Relaxed surfaces of Ba3MgSb2O9 (P63/mmc)

Miller indices refer to the conventional cell with roughly a = 5.8 Å, c = 14.5 Å. A slab's termination, or an adsorbate's site, needn't be the most stable one. Unless it was free, the lattice is the bulk crystal's, which may come from another functional.

A (10-10) slab (12 Ba, 4 Mg, 36 O and 8 Sb atoms), relaxed in r2SCAN:
60
Lattice="5.859 0 0 0 14.4581 0 0 0 25.948" pbc="T T F"
O 2.929 10.84 8.026
Ba 0 11.274 7.999
Mg 0 7.389 8.385
O 1.536 8.359 8.517
O 4.322 8.359 8.517
O 1.472 13.223 8.888
O 4.387 13.223 8.888
Sb 2.929 9.362 9.385
Ba 2.929 1.064 9.643
O 0 5.969 9.57
Sb 2.929 12.213 9.572
O 0 1.158 9.721
Ba 2.929 5.882 9.8
O 1.612 10.716 10.261
O 4.247 10.716 10.261
O 1.342 3.661 10.597
O 4.517 3.661 10.597
O 2.929 8.321 11.036
Ba 0 13.278 11.207
Sb 0 2.222 11.262
Sb 0 5.038 11.286
O 2.929 13.152 11.314
Ba 0 8.64 11.399
O 1.44 6.074 12.05
O 4.419 6.074 12.05
O 1.455 1.259 12.184
O 4.404 1.259 12.184
O 0 3.648 12.816
Ba 2.929 10.825 12.916
Mg 2.929 0 12.996
Ba 2.929 3.596 13.032
Mg 2.929 7.229 12.952
O 0 10.877 13.132
O 1.455 8.488 13.764
O 4.404 8.488 13.764
O 1.44 13.303 13.898
O 4.419 13.303 13.898
Ba 0 1.411 14.549
O 2.929 5.923 14.634
Ba 0 6.049 14.741
Sb 0 9.451 14.686
Sb 0 12.267 14.662
O 2.929 1.092 14.912
O 1.342 10.89 15.351
O 4.517 10.89 15.351
O 1.612 3.487 15.687
O 4.247 3.487 15.687
Ba 2.929 13.111 16.148
O 0 8.387 16.227
Ba 2.929 8.293 16.305
Sb 2.929 4.984 16.376
O 0 13.198 16.378
Sb 2.929 2.133 16.563
O 1.472 5.994 17.06
O 4.387 5.994 17.06
O 1.536 1.13 17.431
O 4.322 1.13 17.431
Mg 0 0.16 17.563
O 2.929 3.611 17.922
Ba 0 4.045 17.949

A (10-10) slab with H added as an adsorbate (12 Ba, 1 H, 4 Mg, 36 O and 8 Sb atoms, net moment 1 μB), relaxed in r2SCAN with the first 37 atoms held:
61
Lattice="5.859 0 0 0 14.4581 0 0 0 25.948" pbc="T T F"
Ba 0 11.274 6.749
O 2.929 10.84 6.776
Mg 0 7.389 7.135
O 1.536 8.359 7.267
O 4.322 8.359 7.267
O 1.472 13.223 7.638
O 4.387 13.223 7.638
Sb 2.929 9.362 8.135
O 0 5.969 8.32
Sb 2.929 12.213 8.322
Ba 2.929 1.064 8.393
O 0 1.158 8.471
Ba 2.929 5.882 8.55
O 1.612 10.716 9.011
O 4.247 10.716 9.011
O 1.342 3.661 9.347
O 4.517 3.661 9.347
O 2.929 8.321 9.786
Sb 0 2.222 10.012
Sb 0 5.038 10.036
Ba 0 13.278 9.957
Ba 0 8.64 10.149
O 2.929 13.152 10.064
O 1.44 6.074 10.8
O 4.419 6.074 10.8
O 1.455 1.259 10.934
O 4.404 1.259 10.934
O 0 3.648 11.566
Mg 2.929 0 11.746
Mg 2.929 7.229 11.702
Ba 2.929 10.825 11.666
Ba 2.929 3.596 11.782
O 0 10.877 11.882
O 1.455 8.488 12.514
O 4.404 8.488 12.514
O 1.44 13.303 12.648
O 4.419 13.303 12.648
Ba 5.788 5.841 13.319
O 2.886 6.012 13.328
Ba 0.001 1.379 13.37
Sb 0.02 9.48 13.373
Sb 5.856 12.306 13.455
O 2.972 1.228 13.575
O 4.549 10.812 14.126
O 1.333 10.852 14.112
O 1.555 3.628 14.392
O 4.187 3.704 14.374
Ba 3.021 8.461 15.047
Ba 2.917 13.278 14.994
Sb 2.837 5.14 15.081
O 5.847 8.519 15.124
O 5.817 13.313 15.103
Sb 2.939 2.26 15.241
H 0.323 7.609 15.334
O 1.338 6.205 15.673
O 4.291 6.179 15.759
O 1.594 1.125 16.003
O 4.52 1.442 15.988
Mg 0.008 0.184 16.559
O 2.846 3.773 16.608
Ba 5.753 4.049 16.662

A (10-10) slab with H added as an adsorbate (12 Ba, 1 H, 4 Mg, 36 O and 8 Sb atoms, net moment 0.8 μB), relaxed in r2SCAN with the first 37 atoms held:
61
Lattice="5.859 0 0 0 14.4581 0 0 0 25.948" pbc="T T F"
Ba 0 11.274 6.749
O 2.929 10.84 6.776
Mg 0 7.389 7.135
O 1.536 8.359 7.267
O 4.322 8.359 7.267
O 1.472 13.223 7.638
O 4.387 13.223 7.638
Sb 2.929 9.362 8.135
O 0 5.969 8.32
Sb 2.929 12.213 8.322
Ba 2.929 1.064 8.393
O 0 1.158 8.471
Ba 2.929 5.882 8.55
O 1.612 10.716 9.011
O 4.247 10.716 9.011
O 1.342 3.661 9.347
O 4.517 3.661 9.347
O 2.929 8.321 9.786
Sb 0 2.222 10.012
Sb 0 5.038 10.036
Ba 0 13.278 9.957
Ba 0 8.64 10.149
O 2.929 13.152 10.064
O 1.44 6.074 10.8
O 4.419 6.074 10.8
O 1.455 1.259 10.934
O 4.404 1.259 10.934
O 0 3.648 11.566
Mg 2.929 0 11.746
Mg 2.929 7.229 11.702
Ba 2.929 10.825 11.666
Ba 2.929 3.596 11.782
O 0 10.877 11.882
O 1.455 8.488 12.514
O 4.404 8.488 12.514
O 1.44 13.303 12.648
O 4.419 13.303 12.648
Sb 0 9.51 13.334
Ba 0.001 1.381 13.377
Ba 5.856 5.875 13.425
O 2.926 6.007 13.371
Sb 0 12.32 13.462
O 2.935 1.183 13.562
O 1.321 10.843 14.116
O 4.537 10.843 14.115
O 1.611 3.593 14.386
O 4.244 3.602 14.381
Ba 2.929 8.278 15.015
Ba 2.929 13.256 15.003
Sb 2.926 5.044 15.11
O 5.857 8.529 15.082
O 5.856 13.264 15.131
Sb 2.934 2.185 15.239
H 5.858 9.243 15.734
O 1.461 6.076 15.763
O 4.39 6.079 15.764
O 1.486 1.176 15.986
O 4.411 1.212 15.978
Mg 0.003 0.113 16.581
O 2.929 3.66 16.623
Ba 5.854 3.988 16.68

A (10-10) slab (12 Ba, 4 Mg, 36 O and 8 Sb atoms), relaxed in r2SCAN with the first 37 atoms held:
60
Lattice="5.859 0 0 0 14.4581 0 0 0 25.948" pbc="T T F"
Ba 0 11.274 6.749
O 2.929 10.84 6.776
Mg 0 7.389 7.135
O 1.536 8.359 7.267
O 4.322 8.359 7.267
O 1.472 13.223 7.638
O 4.387 13.223 7.638
Sb 2.929 9.362 8.135
O 0 5.969 8.32
Sb 2.929 12.213 8.322
Ba 2.929 1.064 8.393
O 0 1.158 8.471
Ba 2.929 5.882 8.55
O 1.612 10.716 9.011
O 4.247 10.716 9.011
O 1.342 3.661 9.347
O 4.517 3.661 9.347
O 2.929 8.321 9.786
Sb 0 2.222 10.012
Sb 0 5.038 10.036
Ba 0 13.278 9.957
Ba 0 8.64 10.149
O 2.929 13.152 10.064
O 1.44 6.074 10.8
O 4.419 6.074 10.8
O 1.455 1.259 10.934
O 4.404 1.259 10.934
O 0 3.648 11.566
Mg 2.929 0 11.746
Mg 2.929 7.229 11.702
Ba 2.929 10.825 11.666
Ba 2.929 3.596 11.782
O 0 10.877 11.882
O 1.455 8.488 12.514
O 4.404 8.488 12.514
O 1.44 13.303 12.648
O 4.419 13.303 12.648
Ba 5.85 1.421 13.293
O 2.85 5.911 13.383
Sb 0 9.453 13.435
Sb 5.858 12.278 13.416
Ba 5.811 6.047 13.495
O 3.045 1.066 13.707
O 1.337 10.901 14.111
O 4.525 10.889 14.107
O 4.203 3.571 14.389
O 1.591 3.362 14.52
Ba 2.948 13.051 14.902
O 0.004 8.385 14.975
Sb 2.869 4.96 15.123
Ba 2.904 8.273 15.061
O 5.83 13.254 15.119
Sb 3.041 2.109 15.352
O 1.394 5.95 15.793
O 4.291 6.022 15.821
O 4.728 1.487 16.111
Mg 0.193 0.224 16.295
O 1.957 0.807 16.302
O 2.939 3.594 16.694
Ba 5.771 4.081 16.743

A (10-10) slab (12 Ba, 4 Mg, 36 O and 8 Sb atoms), relaxed in HSE06+D4 with the first 37 atoms held:
60
Lattice="5.859 0 0 0 14.4581 0 0 0 25.948" pbc="T T F"
Ba 0 11.274 6.749
O 2.929 10.84 6.776
Mg 0 7.389 7.135
O 1.536 8.359 7.267
O 4.322 8.359 7.267
O 1.472 13.223 7.638
O 4.387 13.223 7.638
Sb 2.929 9.362 8.135
O 0 5.969 8.32
Sb 2.929 12.213 8.322
Ba 2.929 1.064 8.393
O 0 1.158 8.471
Ba 2.929 5.882 8.55
O 1.612 10.716 9.011
O 4.247 10.716 9.011
O 1.342 3.661 9.347
O 4.517 3.661 9.347
O 2.929 8.321 9.786
Sb 0 2.222 10.012
Sb 0 5.038 10.036
Ba 0 13.278 9.957
Ba 0 8.64 10.149
O 2.929 13.152 10.064
O 1.44 6.074 10.8
O 4.419 6.074 10.8
O 1.455 1.259 10.934
O 4.404 1.259 10.934
O 0 3.648 11.566
Mg 2.929 0 11.746
Mg 2.929 7.229 11.702
Ba 2.929 10.825 11.666
Ba 2.929 3.596 11.782
O 0 10.877 11.882
O 1.455 8.488 12.514
O 4.404 8.488 12.514
O 1.44 13.303 12.648
O 4.419 13.303 12.648
Ba 5.844 1.425 13.25
O 2.838 5.897 13.345
Sb 0 9.462 13.42
Sb 0 12.279 13.403
Ba 5.803 6.075 13.463
O 3.062 1.065 13.662
O 1.329 10.905 14.086
O 4.533 10.89 14.079
O 4.195 3.568 14.335
O 1.606 3.342 14.468
Ba 2.951 13.047 14.862
Ba 2.89 8.239 15.028
O 0.014 8.395 14.951
Sb 2.859 4.939 15.066
O 5.821 13.241 15.1
Sb 3.05 2.103 15.294
O 1.384 5.918 15.731
O 4.269 6.008 15.76
O 4.742 1.5 16.042
Mg 0.203 0.236 16.231
O 1.97 0.802 16.234
O 2.942 3.584 16.626
Ba 5.754 4.079 16.661

A (10-10) slab with H added as an adsorbate (12 Ba, 1 H, 4 Mg, 36 O and 8 Sb atoms, net moment 1 μB), relaxed in HSE06+D4 with the first 37 atoms held:
61
Lattice="5.859 0 0 0 14.4581 0 0 0 25.948" pbc="T T F"
Ba 0 11.274 6.749
O 2.929 10.84 6.776
Mg 0 7.389 7.135
O 1.536 8.359 7.267
O 4.322 8.359 7.267
O 1.472 13.223 7.638
O 4.387 13.223 7.638
Sb 2.929 9.362 8.135
O 0 5.969 8.32
Sb 2.929 12.213 8.322
Ba 2.929 1.064 8.393
O 0 1.158 8.471
Ba 2.929 5.882 8.55
O 1.612 10.716 9.011
O 4.247 10.716 9.011
O 1.342 3.661 9.347
O 4.517 3.661 9.347
O 2.929 8.321 9.786
Sb 0 2.222 10.012
Sb 0 5.038 10.036
Ba 0 13.278 9.957
Ba 0 8.64 10.149
O 2.929 13.152 10.064
O 1.44 6.074 10.8
O 4.419 6.074 10.8
O 1.455 1.259 10.934
O 4.404 1.259 10.934
O 0 3.648 11.566
Mg 2.929 0 11.746
Mg 2.929 7.229 11.702
Ba 2.929 10.825 11.666
Ba 2.929 3.596 11.782
O 0 10.877 11.882
O 1.455 8.488 12.514
O 4.404 8.488 12.514
O 1.44 13.303 12.648
O 4.419 13.303 12.648
Ba 0.002 1.372 13.332
Ba 5.779 5.836 13.289
O 2.881 6.002 13.293
Sb 0.021 9.485 13.357
Sb 5.855 12.304 13.443
O 2.988 1.235 13.533
O 4.556 10.812 14.099
O 1.322 10.855 14.086
O 1.562 3.614 14.347
O 4.175 3.715 14.321
Sb 2.828 5.128 15.03
Ba 3.033 8.436 15.008
Ba 2.918 13.292 14.961
O 5.846 8.522 15.094
O 5.809 13.307 15.082
Sb 2.948 2.261 15.187
H 0.321 7.615 15.297
O 1.328 6.183 15.612
O 4.27 6.171 15.708
O 1.629 1.106 15.943
O 4.55 1.482 15.916
Mg 0.017 0.206 16.505
O 2.845 3.766 16.543
Ba 5.74 4.053 16.589
